Relaxed structures from a DFT study of an adlayer of NH on Al/Ir-terminated IrAl(110)

They can include metastable forms and reference structures, such as a clean host or a free molecule. Learned potentials proposed many of the starting structures, and made any amorphous part.

A slab (Al32HIr32N), relaxed in rev-vdW-DF2 with the first 32 atoms held:
66
Lattice="10.4141 0 0 -3.4714 9.8185 0 0 0 22.5" pbc="T T F"
Ir 0.868 1.227 6
Al 3.471 1.227 6
Ir 6.075 1.227 6
Al 8.678 1.227 6
Al 0 3.682 6
Ir 2.603 3.682 6
Al 5.207 3.682 6
Ir 7.81 3.682 6
Ir -0.868 6.136 6
Al 1.736 6.136 6
Ir 4.339 6.136 6
Al 6.943 6.136 6
Al -1.736 8.591 6
Ir 0.868 8.591 6
Al 3.471 8.591 6
Ir 6.075 8.591 6
Al 0 0 8.126
Ir 2.603 0 8.126
Al 5.207 0 8.126
Ir 7.81 0 8.126
Ir -0.868 2.455 8.126
Al 1.736 2.455 8.126
Ir 4.339 2.455 8.126
Al 6.943 2.455 8.126
Al -1.736 4.909 8.126
Ir 0.868 4.909 8.126
Al 3.471 4.909 8.126
Ir 6.075 4.909 8.126
Ir -2.603 7.364 8.126
Al 0 7.364 8.126
Ir 2.603 7.364 8.126
Al 5.207 7.364 8.126
Ir 0.864 1.23 10.199
Ir 6.071 1.226 10.204
Ir 2.6 3.684 10.198
Ir 7.806 3.685 10.2
Ir -0.868 6.141 10.204
Ir 4.33 6.143 10.206
Ir 0.87 8.589 10.235
Ir 6.072 8.594 10.198
Al 3.478 1.229 10.264
Al 8.678 1.235 10.266
Al -0.007 3.68 10.266
Al 5.207 3.688 10.267
Al 1.735 6.136 10.273
Al 6.937 6.134 10.267
Al -1.735 8.585 10.264
Al 3.471 8.592 10.273
Ir 7.81 0.026 12.261
Ir 2.501 0.073 12.251
Ir 4.332 2.466 12.27
Ir 9.532 2.465 12.278
Ir 0.843 4.901 12.261
Ir 6.072 4.911 12.276
Ir 2.666 7.32 12.27
Ir 7.797 7.367 12.27
Al 10.375 0.013 12.544
Al 5.207 0.057 12.547
Al 1.71 2.487 12.544
Al 6.938 2.474 12.539
Al 3.474 4.906 12.508
Al 8.658 4.907 12.539
Al -0.054 7.345 12.547
Al 5.211 7.362 12.508
N 1.204 8.354 13.568
H 1.35 8.25 14.578

A slab (Al32H4Ir32N4), relaxed in rev-vdW-DF2 with the first 32 atoms held:
72
Lattice="10.4141 0 0 -3.4714 9.8185 0 0 0 22.5" pbc="T T F"
Ir 0.868 1.227 6
Al 3.471 1.227 6
Ir 6.075 1.227 6
Al 8.678 1.227 6
Al 0 3.682 6
Ir 2.603 3.682 6
Al 5.207 3.682 6
Ir 7.81 3.682 6
Ir -0.868 6.136 6
Al 1.736 6.136 6
Ir 4.339 6.136 6
Al 6.943 6.136 6
Al -1.736 8.591 6
Ir 0.868 8.591 6
Al 3.471 8.591 6
Ir 6.075 8.591 6
Al 0 0 8.126
Ir 2.603 0 8.126
Al 5.207 0 8.126
Ir 7.81 0 8.126
Ir -0.868 2.455 8.126
Al 1.736 2.455 8.126
Ir 4.339 2.455 8.126
Al 6.943 2.455 8.126
Al -1.736 4.909 8.126
Ir 0.868 4.909 8.126
Al 3.471 4.909 8.126
Ir 6.075 4.909 8.126
Ir -2.603 7.364 8.126
Al 0 7.364 8.126
Ir 2.603 7.364 8.126
Al 5.207 7.364 8.126
Ir 6.055 1.241 10.179
Al 8.689 1.218 10.237
Al 0.012 3.674 10.237
Ir 7.792 3.695 10.18
Al 1.748 6.129 10.237
Ir -0.888 6.151 10.179
Ir 0.847 8.606 10.179
Al 3.483 8.582 10.236
Ir 0.869 1.226 10.256
Al 3.465 1.232 10.263
Ir 2.606 3.68 10.257
Al 5.201 3.686 10.264
Ir 4.342 6.134 10.258
Al 6.936 6.141 10.264
Al -1.742 8.596 10.263
Ir 6.077 8.59 10.257
Ir 7.693 0.079 12.226
Ir 4.397 2.413 12.24
Ir 9.429 2.538 12.226
Ir 6.136 4.866 12.24
Ir 0.754 4.994 12.226
Ir -2.545 7.323 12.239
Ir 2.489 7.445 12.226
Ir -0.812 9.779 12.24
Al 5.163 0.028 12.496
Al 6.899 2.482 12.497
Al 8.638 4.941 12.497
Al -0.041 7.396 12.496
Al 10.308 0.07 12.686
Al 1.634 2.531 12.687
Al 3.371 4.986 12.698
Al 5.101 7.434 12.699
N 1.288 0.931 13.607
N 3.031 3.38 13.612
N 4.775 5.828 13.617
N 6.502 8.289 13.612
H 1.5 0.78 14.599
H 3.247 3.229 14.602
H 4.997 5.672 14.605
H 6.717 8.135 14.602

A slab (Al32H4Ir32N4), relaxed in rev-vdW-DF2 with the first 32 atoms held:
72
Lattice="10.4141 0 0 -3.4714 9.8185 0 0 0 22.5" pbc="T T F"
Ir 0.868 1.227 6
Al 3.471 1.227 6
Ir 6.075 1.227 6
Al 8.678 1.227 6
Al 0 3.682 6
Ir 2.603 3.682 6
Al 5.207 3.682 6
Ir 7.81 3.682 6
Ir -0.868 6.136 6
Al 1.736 6.136 6
Ir 4.339 6.136 6
Al 6.943 6.136 6
Al -1.736 8.591 6
Ir 0.868 8.591 6
Al 3.471 8.591 6
Ir 6.075 8.591 6
Al 0 0 8.126
Ir 2.603 0 8.126
Al 5.207 0 8.126
Ir 7.81 0 8.126
Ir -0.868 2.455 8.126
Al 1.736 2.455 8.126
Ir 4.339 2.455 8.126
Al 6.943 2.455 8.126
Al -1.736 4.909 8.126
Ir 0.868 4.909 8.126
Al 3.471 4.909 8.126
Ir 6.075 4.909 8.126
Ir -2.603 7.364 8.126
Al 0 7.364 8.126
Ir 2.603 7.364 8.126
Al 5.207 7.364 8.126
Ir 0.87 1.218 10.196
Al 3.452 1.206 10.247
Ir 6.059 1.236 10.235
Al 8.66 1.243 10.242
Al -0.004 3.687 10.235
Ir 2.619 3.66 10.246
Ir -0.853 6.13 10.21
Ir 4.36 6.126 10.244
Al 6.96 6.158 10.247
Al -1.728 8.588 10.232
Ir 0.88 8.58 10.205
Al 3.474 8.592 10.234
Ir 6.077 8.599 10.205
Al 5.2 3.69 10.256
Ir 7.79 3.695 10.263
Al 1.749 6.117 10.253
Ir -0.76 2.385 12.216
Ir 4.353 2.398 12.225
Ir 0.81 4.923 12.245
Ir 6.094 4.943 12.224
Ir -2.56 7.406 12.24
Ir 2.563 7.42 12.229
Ir 4.415 9.759 12.229
Ir -0.867 9.769 12.254
Al 3.478 4.909 12.535
Al 1.738 2.342 12.559
Al 7.056 2.468 12.59
Al -1.666 4.983 12.56
Al 0 7.341 12.56
Al 5.295 7.443 12.554
Al 1.67 9.703 12.586
Al -3.435 9.797 12.58
N 5.825 1.364 13.536
N 2.285 3.847 13.566
N 7.539 3.994 13.617
N 4.631 6.007 13.578
H 5.682 1.481 14.546
H 2.169 3.945 14.58
H 7.356 4.141 14.615
H 4.774 5.899 14.588

A slab (Al32H4Ir32N4), relaxed in rev-vdW-DF2 with the first 32 atoms held:
72
Lattice="10.4141 0 0 -3.4714 9.8185 0 0 0 22.5" pbc="T T F"
Ir 0.868 1.227 6
Al 3.471 1.227 6
Ir 6.075 1.227 6
Al 8.678 1.227 6
Al 0 3.682 6
Ir 2.603 3.682 6
Al 5.207 3.682 6
Ir 7.81 3.682 6
Ir -0.868 6.136 6
Al 1.736 6.136 6
Ir 4.339 6.136 6
Al 6.943 6.136 6
Al -1.736 8.591 6
Ir 0.868 8.591 6
Al 3.471 8.591 6
Ir 6.075 8.591 6
Al 0 0 8.126
Ir 2.603 0 8.126
Al 5.207 0 8.126
Ir 7.81 0 8.126
Ir -0.868 2.455 8.126
Al 1.736 2.455 8.126
Ir 4.339 2.455 8.126
Al 6.943 2.455 8.126
Al -1.736 4.909 8.126
Ir 0.868 4.909 8.126
Al 3.471 4.909 8.126
Ir 6.075 4.909 8.126
Ir -2.603 7.364 8.126
Al 0 7.364 8.126
Ir 2.603 7.364 8.126
Al 5.207 7.364 8.126
Ir 0.848 1.242 10.18
Al 3.482 1.22 10.237
Ir 2.583 3.696 10.18
Al 5.218 3.674 10.236
Al 6.954 6.129 10.237
Ir 4.319 6.15 10.18
Al -1.724 8.583 10.236
Ir 6.055 8.606 10.18
Ir 6.076 1.226 10.257
Al 8.672 1.232 10.264
Al -0.006 3.686 10.263
Ir 7.812 3.681 10.257
Ir -0.866 6.136 10.257
Al 1.729 6.141 10.264
Ir 0.87 8.59 10.257
Al 3.465 8.596 10.263
Ir 2.487 0.083 12.226
Ir -0.812 2.416 12.241
Ir 4.221 2.538 12.227
Ir 0.924 4.869 12.241
Ir 5.957 4.992 12.226
Ir 2.66 7.324 12.24
Ir 7.693 7.448 12.227
Ir 4.396 9.779 12.241
Al 10.37 0.033 12.496
Al 1.691 2.485 12.497
Al 3.426 4.94 12.496
Al 5.163 7.396 12.496
Al 5.102 0.074 12.692
Al 6.833 2.53 12.697
Al 8.572 4.985 12.692
Al -0.106 7.44 12.696
N 6.5 0.926 13.613
N 8.233 3.384 13.612
N -0.444 5.836 13.613
N 1.295 8.291 13.614
H 6.719 0.77 14.603
H 8.452 3.231 14.602
H -0.226 5.681 14.602
H 1.515 8.136 14.603

A slab (Al32H4Ir32N4), relaxed in rev-vdW-DF2 with the first 32 atoms held:
72
Lattice="10.4141 0 0 -3.4714 9.8185 0 0 0 22.5" pbc="T T F"
Ir 0.868 1.227 6
Al 3.471 1.227 6
Ir 6.075 1.227 6
Al 8.678 1.227 6
Al 0 3.682 6
Ir 2.603 3.682 6
Al 5.207 3.682 6
Ir 7.81 3.682 6
Ir -0.868 6.136 6
Al 1.736 6.136 6
Ir 4.339 6.136 6
Al 6.943 6.136 6
Al -1.736 8.591 6
Ir 0.868 8.591 6
Al 3.471 8.591 6
Ir 6.075 8.591 6
Al 0 0 8.126
Ir 2.603 0 8.126
Al 5.207 0 8.126
Ir 7.81 0 8.126
Ir -0.868 2.455 8.126
Al 1.736 2.455 8.126
Ir 4.339 2.455 8.126
Al 6.943 2.455 8.126
Al -1.736 4.909 8.126
Ir 0.868 4.909 8.126
Al 3.471 4.909 8.126
Ir 6.075 4.909 8.126
Ir -2.603 7.364 8.126
Al 0 7.364 8.126
Ir 2.603 7.364 8.126
Al 5.207 7.364 8.126
Ir 0.862 1.226 10.236
Al 3.455 1.221 10.24
Ir 6.069 1.226 10.236
Al 8.662 1.222 10.24
Ir 2.619 3.665 10.249
Ir 7.826 3.665 10.249
Ir -0.848 6.131 10.207
Al 1.753 6.132 10.246
Ir 4.359 6.131 10.207
Al 6.959 6.132 10.246
Al -1.741 8.589 10.235
Ir 0.877 8.583 10.2
Al 3.466 8.589 10.235
Ir 6.084 8.583 10.2
Al 0.008 3.701 10.256
Al 5.216 3.701 10.256
Ir -0.829 2.414 12.22
Ir 4.378 2.414 12.219
Ir -2.563 7.365 12.239
Ir 2.644 7.365 12.239
Ir -0.766 9.723 12.226
Ir 4.441 9.724 12.225
Ir 0.846 4.97 12.254
Ir 6.053 4.97 12.254
Al -1.644 4.969 12.537
Al 3.563 4.97 12.537
Al 1.829 2.441 12.583
Al 7.036 2.44 12.583
Al 0.031 7.334 12.551
Al 5.238 7.334 12.552
Al 1.747 9.687 12.598
Al 6.954 9.687 12.598
N 0.585 1.387 13.56
N 5.791 1.387 13.56
N 2.326 3.988 13.577
N 7.533 3.987 13.577
H 0.421 1.539 14.562
H 5.627 1.54 14.562
H 2.195 4.104 14.587
H 7.402 4.103 14.586

A slab (Al32H6Ir32N6), relaxed in rev-vdW-DF2 with the first 32 atoms held:
76
Lattice="10.4141 0 0 -3.4714 9.8185 0 0 0 22.5" pbc="T T F"
Ir 0.868 1.227 6
Al 3.471 1.227 6
Ir 6.075 1.227 6
Al 8.678 1.227 6
Al 0 3.682 6
Ir 2.603 3.682 6
Al 5.207 3.682 6
Ir 7.81 3.682 6
Ir -0.868 6.136 6
Al 1.736 6.136 6
Ir 4.339 6.136 6
Al 6.943 6.136 6
Al -1.736 8.591 6
Ir 0.868 8.591 6
Al 3.471 8.591 6
Ir 6.075 8.591 6
Al 0 0 8.126
Ir 2.603 0 8.126
Al 5.207 0 8.126
Ir 7.81 0 8.126
Ir -0.868 2.455 8.126
Al 1.736 2.455 8.126
Ir 4.339 2.455 8.126
Al 6.943 2.455 8.126
Al -1.736 4.909 8.126
Ir 0.868 4.909 8.126
Al 3.471 4.909 8.126
Ir 6.075 4.909 8.126
Ir -2.603 7.364 8.126
Al 0 7.364 8.126
Ir 2.603 7.364 8.126
Al 5.207 7.364 8.126
Al 3.432 1.216 10.242
Al 8.665 1.21 10.231
Al 0.007 3.678 10.238
Ir 2.604 3.676 10.205
Al 5.197 3.689 10.247
Ir 7.803 3.687 10.194
Ir -0.836 6.131 10.198
Al 1.769 6.134 10.233
Al -1.737 8.589 10.247
Ir 0.862 8.598 10.19
Al 3.484 8.584 10.206
Ir 0.835 1.232 10.261
Ir 6.016 1.258 10.253
Ir 4.382 6.121 10.271
Al 6.976 6.153 10.258
Ir 6.098 8.578 10.252
Ir 4.245 2.482 12.205
Ir 9.456 2.468 12.225
Ir 0.861 4.942 12.23
Ir 6.152 4.873 12.203
Ir -2.467 7.307 12.24
Ir 2.572 7.461 12.216
Ir -0.806 9.749 12.225
Ir 4.338 9.763 12.197
Al 6.845 2.348 12.537
Al 1.609 2.395 12.512
Al -1.621 5.013 12.481
Al 3.518 5.045 12.539
Al 0.044 7.36 12.491
Al 1.663 9.774 12.594
Al 5.23 7.455 12.903
Al 6.82 9.792 12.865
N 7.866 3.674 13.445
N 2.514 3.748 13.456
N 1.307 0.919 13.626
N 5.595 1.456 13.637
N 4.808 5.802 13.668
N 6.724 8.158 13.786
H 2.502 3.748 14.482
H 7.883 3.654 14.471
H 1.561 0.843 14.615
H 5.403 1.605 14.631
H 4.996 5.557 14.644
H 7.085 7.946 14.719

A slab (Al32H6Ir32N6), relaxed in rev-vdW-DF2 with the first 32 atoms held:
76
Lattice="10.4141 0 0 -3.4714 9.8185 0 0 0 22.5" pbc="T T F"
Ir 0.868 1.227 6
Al 3.471 1.227 6
Ir 6.075 1.227 6
Al 8.678 1.227 6
Al 0 3.682 6
Ir 2.603 3.682 6
Al 5.207 3.682 6
Ir 7.81 3.682 6
Ir -0.868 6.136 6
Al 1.736 6.136 6
Ir 4.339 6.136 6
Al 6.943 6.136 6
Al -1.736 8.591 6
Ir 0.868 8.591 6
Al 3.471 8.591 6
Ir 6.075 8.591 6
Al 0 0 8.126
Ir 2.603 0 8.126
Al 5.207 0 8.126
Ir 7.81 0 8.126
Ir -0.868 2.455 8.126
Al 1.736 2.455 8.126
Ir 4.339 2.455 8.126
Al 6.943 2.455 8.126
Al -1.736 4.909 8.126
Ir 0.868 4.909 8.126
Al 3.471 4.909 8.126
Ir 6.075 4.909 8.126
Ir -2.603 7.364 8.126
Al 0 7.364 8.126
Ir 2.603 7.364 8.126
Al 5.207 7.364 8.126
Al 3.443 1.207 10.231
Ir 6.057 1.21 10.197
Al 0.022 3.703 10.23
Ir 7.82 3.705 10.197
Al 1.77 6.112 10.215
Ir -0.858 6.152 10.169
Al 6.952 6.17 10.231
Al -1.774 8.618 10.213
Ir 0.856 8.577 10.168
Al 3.459 8.563 10.229
Al 8.657 1.242 10.257
Ir 0.824 1.261 10.288
Ir 2.64 3.652 10.286
Al 5.222 3.671 10.253
Ir 4.379 6.112 10.286
Ir 6.029 8.62 10.289
Ir 7.703 0.01 12.209
Ir 4.369 2.37 12.207
Ir 9.501 2.552 12.209
Ir 6.164 4.91 12.207
Ir 0.835 4.995 12.209
Ir -2.52 7.377 12.21
Ir 2.512 7.366 12.209
Ir -0.853 9.736 12.21
Al 6.935 2.46 12.399
Al -1.647 5.053 12.482
Al 1.629 9.687 12.481
Al -0.003 7.366 12.592
Al 1.727 2.44 12.657
Al 3.446 4.927 12.719
Al 5.219 7.377 12.656
Al -3.453 9.805 12.772
N 6.028 1.171 13.48
N 7.843 3.748 13.48
N 3.042 3.339 13.648
N 4.807 5.839 13.647
N 0.389 1.6 13.669
N 5.562 8.918 13.67
H 6.045 1.192 14.506
H 7.827 3.726 14.505
H 0.164 1.817 14.645
H 3.259 3.15 14.632
H 5.057 5.698 14.631
H 5.282 9.058 14.646

A slab (Al32H6Ir32N6), relaxed in rev-vdW-DF2 with the first 32 atoms held:
76
Lattice="10.4141 0 0 -3.4714 9.8185 0 0 0 22.5" pbc="T T F"
Ir 0.868 1.227 6
Al 3.471 1.227 6
Ir 6.075 1.227 6
Al 8.678 1.227 6
Al 0 3.682 6
Ir 2.603 3.682 6
Al 5.207 3.682 6
Ir 7.81 3.682 6
Ir -0.868 6.136 6
Al 1.736 6.136 6
Ir 4.339 6.136 6
Al 6.943 6.136 6
Al -1.736 8.591 6
Ir 0.868 8.591 6
Al 3.471 8.591 6
Ir 6.075 8.591 6
Al 0 0 8.126
Ir 2.603 0 8.126
Al 5.207 0 8.126
Ir 7.81 0 8.126
Ir -0.868 2.455 8.126
Al 1.736 2.455 8.126
Ir 4.339 2.455 8.126
Al 6.943 2.455 8.126
Al -1.736 4.909 8.126
Ir 0.868 4.909 8.126
Al 3.471 4.909 8.126
Ir 6.075 4.909 8.126
Ir -2.603 7.364 8.126
Al 0 7.364 8.126
Ir 2.603 7.364 8.126
Al 5.207 7.364 8.126
Al 3.451 1.217 10.238
Ir 6.074 1.225 10.175
Al 8.688 1.22 10.243
Al 0.02 3.692 10.239
Al 5.197 3.689 10.242
Ir 7.812 3.684 10.175
Ir -0.87 6.133 10.191
Al 1.743 6.131 10.24
Al 6.946 6.159 10.238
Al -1.744 8.597 10.24
Ir 0.87 8.594 10.191
Al 3.468 8.569 10.238
Ir 0.845 1.242 10.281
Ir 2.626 3.667 10.28
Ir 4.36 6.121 10.28
Ir 6.053 8.607 10.28
Ir 7.745 0.027 12.223
Ir 4.388 2.402 12.222
Ir 9.499 2.506 12.224
Ir 6.142 4.88 12.222
Ir 0.805 4.96 12.227
Ir -2.534 7.321 12.226
Ir 2.533 7.407 12.227
Ir -0.804 9.766 12.227
Al 6.942 2.455 12.403
Al -1.61 5.085 12.548
Al 0 7.363 12.465
Al 1.611 9.643 12.547
Al 1.737 2.454 12.635
Al 5.207 7.362 12.636
Al 10.34 0.052 12.689
Al 3.547 4.857 12.692
N 6.037 1.161 13.453
N 7.865 3.736 13.452
N 1.304 0.928 13.63
N 2.168 3.981 13.63
N 3.91 6.449 13.631
N 6.502 8.279 13.629
H 6.075 1.209 14.476
H 7.834 3.683 14.476
H 1.509 0.791 14.624
H 1.959 4.119 14.623
H 3.708 6.6 14.623
H 6.701 8.131 14.623

A slab (Al32H6Ir32N6), relaxed in rev-vdW-DF2 with the first 32 atoms held:
76
Lattice="10.4141 0 0 -3.4714 9.8185 0 0 0 22.5" pbc="T T F"
Ir 0.868 1.227 6
Al 3.471 1.227 6
Ir 6.075 1.227 6
Al 8.678 1.227 6
Al 0 3.682 6
Ir 2.603 3.682 6
Al 5.207 3.682 6
Ir 7.81 3.682 6
Ir -0.868 6.136 6
Al 1.736 6.136 6
Ir 4.339 6.136 6
Al 6.943 6.136 6
Al -1.736 8.591 6
Ir 0.868 8.591 6
Al 3.471 8.591 6
Ir 6.075 8.591 6
Al 0 0 8.126
Ir 2.603 0 8.126
Al 5.207 0 8.126
Ir 7.81 0 8.126
Ir -0.868 2.455 8.126
Al 1.736 2.455 8.126
Ir 4.339 2.455 8.126
Al 6.943 2.455 8.126
Al -1.736 4.909 8.126
Ir 0.868 4.909 8.126
Al 3.471 4.909 8.126
Ir 6.075 4.909 8.126
Ir -2.603 7.364 8.126
Al 0 7.364 8.126
Ir 2.603 7.364 8.126
Al 5.207 7.364 8.126
Al 3.45 1.206 10.248
Ir 6.056 1.229 10.184
Al 0.025 3.692 10.228
Ir 7.803 3.699 10.184
Al 1.764 6.117 10.22
Ir -0.88 6.16 10.173
Al 6.956 6.164 10.248
Al -1.757 8.606 10.238
Ir 0.842 8.595 10.173
Al 3.47 8.564 10.228
Ir 0.842 1.248 10.273
Al 8.682 1.225 10.251
Ir 2.633 3.657 10.283
Al 5.21 3.68 10.251
Ir 4.373 6.117 10.283
Ir 6.047 8.609 10.273
Ir 7.705 0.02 12.228
Ir 4.369 2.399 12.201
Ir 9.492 2.547 12.228
Ir 6.137 4.9 12.201
Ir 0.807 4.986 12.214
Ir -2.542 7.359 12.228
Ir 2.511 7.396 12.214
Ir -0.844 9.762 12.227
Al 6.91 2.479 12.412
Al -1.669 5.082 12.489
Al -0.027 7.383 12.502
Al 1.595 9.699 12.488
Al 10.286 0.089 12.671
Al 1.669 2.55 12.74
Al 5.095 7.397 12.741
Al 3.384 4.971 12.82
N 6.067 1.14 13.468
N 7.893 3.717 13.469
N 1.279 0.926 13.604
N 6.498 8.303 13.605
N 3.101 3.323 13.677
N 4.842 5.788 13.676
H 6.105 1.142 14.493
H 7.905 3.68 14.493
H 1.47 0.75 14.595
H 3.366 3.098 14.641
H 5.142 5.616 14.641
H 6.727 8.181 14.597

A slab (Al32H8Ir32N8), relaxed in rev-vdW-DF2 with the first 32 atoms held:
80
Lattice="10.4141 0 0 -3.4714 9.8185 0 0 0 22.5" pbc="T T F"
Ir 0.868 1.227 6
Al 3.471 1.227 6
Ir 6.075 1.227 6
Al 8.678 1.227 6
Al 0 3.682 6
Ir 2.603 3.682 6
Al 5.207 3.682 6
Ir 7.81 3.682 6
Ir -0.868 6.136 6
Al 1.736 6.136 6
Ir 4.339 6.136 6
Al 6.943 6.136 6
Al -1.736 8.591 6
Ir 0.868 8.591 6
Al 3.471 8.591 6
Ir 6.075 8.591 6
Al 0 0 8.126
Ir 2.603 0 8.126
Al 5.207 0 8.126
Ir 7.81 0 8.126
Ir -0.868 2.455 8.126
Al 1.736 2.455 8.126
Ir 4.339 2.455 8.126
Al 6.943 2.455 8.126
Al -1.736 4.909 8.126
Ir 0.868 4.909 8.126
Al 3.471 4.909 8.126
Ir 6.075 4.909 8.126
Ir -2.603 7.364 8.126
Al 0 7.364 8.126
Ir 2.603 7.364 8.126
Al 5.207 7.364 8.126
Ir 0.869 1.227 10.239
Al 3.471 1.228 10.221
Ir 6.074 1.228 10.239
Al 8.678 1.228 10.221
Al 0 3.682 10.221
Ir 2.602 3.683 10.241
Al 5.207 3.682 10.221
Ir 7.811 3.681 10.24
Ir -0.869 6.137 10.239
Al 1.735 6.137 10.221
Ir 4.34 6.136 10.239
Al 6.942 6.137 10.221
Al -1.736 8.591 10.221
Ir 0.869 8.59 10.24
Al 3.471 8.592 10.221
Ir 6.073 8.592 10.241
Ir 7.786 0.018 12.201
Ir -0.845 2.438 12.201
Ir 4.316 2.471 12.201
Ir 0.843 4.926 12.201
Ir 6.097 4.894 12.201
Ir 2.627 7.347 12.2
Ir 7.788 7.38 12.201
Ir -0.845 9.802 12.201
Al 5.206 -0.001 12.57
Al 1.736 2.456 12.571
Al 6.943 2.457 12.571
Al 3.47 4.908 12.57
Al 8.677 4.908 12.57
Al 0.001 7.365 12.569
Al 5.208 7.366 12.569
Al 6.942 9.817 12.571
N 1.25 0.957 13.592
N 5.693 1.497 13.591
N 8.195 3.41 13.594
N 2.218 3.954 13.594
N 4.72 5.868 13.591
N -1.248 6.406 13.591
N 1.252 8.32 13.593
N 5.689 8.864 13.594
H 1.437 0.825 14.591
H 5.507 1.628 14.59
H 8.384 3.278 14.592
H 2.031 4.088 14.592
H 4.905 5.737 14.59
H -1.433 6.537 14.59
H 1.439 8.187 14.592
H 5.5 8.997 14.592

A slab (Al32H8Ir32N8), relaxed in rev-vdW-DF2 with the first 32 atoms held:
80
Lattice="10.4141 0 0 -3.4714 9.8185 0 0 0 22.5" pbc="T T F"
Ir 0.868 1.227 6
Al 3.471 1.227 6
Ir 6.075 1.227 6
Al 8.678 1.227 6
Al 0 3.682 6
Ir 2.603 3.682 6
Al 5.207 3.682 6
Ir 7.81 3.682 6
Ir -0.868 6.136 6
Al 1.736 6.136 6
Ir 4.339 6.136 6
Al 6.943 6.136 6
Al -1.736 8.591 6
Ir 0.868 8.591 6
Al 3.471 8.591 6
Ir 6.075 8.591 6
Al 0 0 8.126
Ir 2.603 0 8.126
Al 5.207 0 8.126
Ir 7.81 0 8.126
Ir -0.868 2.455 8.126
Al 1.736 2.455 8.126
Ir 4.339 2.455 8.126
Al 6.943 2.455 8.126
Al -1.736 4.909 8.126
Ir 0.868 4.909 8.126
Al 3.471 4.909 8.126
Ir 6.075 4.909 8.126
Ir -2.603 7.364 8.126
Al 0 7.364 8.126
Ir 2.603 7.364 8.126
Al 5.207 7.364 8.126
Al 3.488 1.218 10.235
Ir 6.101 1.209 10.213
Al 8.705 1.242 10.232
Al 0.026 3.693 10.208
Al 5.221 3.669 10.235
Ir 7.81 3.698 10.193
Al 1.734 6.107 10.208
Al 6.92 6.149 10.228
Al -1.755 8.608 10.228
Ir 0.853 8.586 10.193
Al 3.467 8.561 10.231
Ir 6.045 8.613 10.214
Ir 0.887 1.239 10.282
Ir 2.655 3.645 10.271
Ir 4.335 6.114 10.281
Ir -0.93 6.18 10.27
Ir 4.413 2.402 12.21
Ir -0.865 2.545 12.214
Ir 0.873 4.905 12.182
Ir 6.122 4.882 12.195
Ir 2.521 7.331 12.213
Ir 7.679 7.458 12.192
Ir -0.826 9.783 12.195
Ir 4.349 9.812 12.21
Al 6.966 2.452 12.4
Al 1.745 9.797 12.401
Al 0.013 0.171 12.537
Al 5.053 7.296 12.533
Al -1.677 5.058 12.612
Al -0.119 7.26 12.612
Al 1.726 2.561 12.87
Al 3.368 4.88 12.864
N 6.017 8.632 13.443
N 6.113 1.2 13.498
N 7.942 3.626 13.484
N 0.972 8.48 13.485
N 1.333 0.898 13.649
N 4.799 5.811 13.645
N -1.461 6.557 13.709
N 3.212 3.251 13.779
H 6.101 1.209 14.522
H 7.963 3.549 14.505
H 1.056 8.484 14.506
H 6.027 8.623 14.47
H 1.532 0.651 14.622
H 5.095 5.708 14.62
H 3.577 2.996 14.7
H -1.721 6.741 14.679

A slab (Al32H8Ir32N8), relaxed in rev-vdW-DF2 with the first 32 atoms held:
80
Lattice="10.4141 0 0 -3.4714 9.8185 0 0 0 22.5" pbc="T T F"
Ir 0.868 1.227 6
Al 3.471 1.227 6
Ir 6.075 1.227 6
Al 8.678 1.227 6
Al 0 3.682 6
Ir 2.603 3.682 6
Al 5.207 3.682 6
Ir 7.81 3.682 6
Ir -0.868 6.136 6
Al 1.736 6.136 6
Ir 4.339 6.136 6
Al 6.943 6.136 6
Al -1.736 8.591 6
Ir 0.868 8.591 6
Al 3.471 8.591 6
Ir 6.075 8.591 6
Al 0 0 8.126
Ir 2.603 0 8.126
Al 5.207 0 8.126
Ir 7.81 0 8.126
Ir -0.868 2.455 8.126
Al 1.736 2.455 8.126
Ir 4.339 2.455 8.126
Al 6.943 2.455 8.126
Al -1.736 4.909 8.126
Ir 0.868 4.909 8.126
Al 3.471 4.909 8.126
Ir 6.075 4.909 8.126
Ir -2.603 7.364 8.126
Al 0 7.364 8.126
Ir 2.603 7.364 8.126
Al 5.207 7.364 8.126
Al 3.464 1.233 10.23
Ir 6.061 1.237 10.176
Al 8.699 1.213 10.235
Al 0.021 3.667 10.235
Al 5.2 3.688 10.229
Ir 7.797 3.692 10.177
Ir -0.882 6.146 10.177
Al 1.755 6.122 10.235
Al 6.935 6.142 10.229
Al -1.744 8.596 10.229
Ir 0.854 8.601 10.176
Al 3.491 8.577 10.235
Ir 0.874 1.223 10.297
Ir 2.61 3.678 10.297
Ir 4.344 6.134 10.297
Ir 6.08 8.587 10.297
Ir 7.779 0.022 12.216
Ir 4.372 2.433 12.193
Ir 9.516 2.476 12.217
Ir 0.838 4.931 12.217
Ir 6.106 4.888 12.193
Ir -2.573 7.341 12.193
Ir 2.571 7.387 12.216
Ir -0.835 9.794 12.193
Al 5.188 0.015 12.392
Al 6.923 2.47 12.394
Al 8.658 4.924 12.395
Al -0.022 7.376 12.393
Al 10.324 0.068 12.802
Al 1.644 2.518 12.803
Al 3.378 4.974 12.802
Al 5.114 7.43 12.802
N 6.136 1.185 13.482
N 7.881 3.632 13.483
N -0.798 6.087 13.483
N 0.919 8.555 13.48
N 1.369 0.873 13.674
N 3.103 3.329 13.672
N 4.836 5.785 13.671
N 6.572 8.241 13.671
H 6.162 1.167 14.504
H 7.91 3.611 14.505
H -0.768 6.066 14.505
H 0.94 8.539 14.503
H 1.669 0.66 14.631
H 3.402 3.118 14.63
H 5.134 5.574 14.629
H 6.87 8.03 14.629
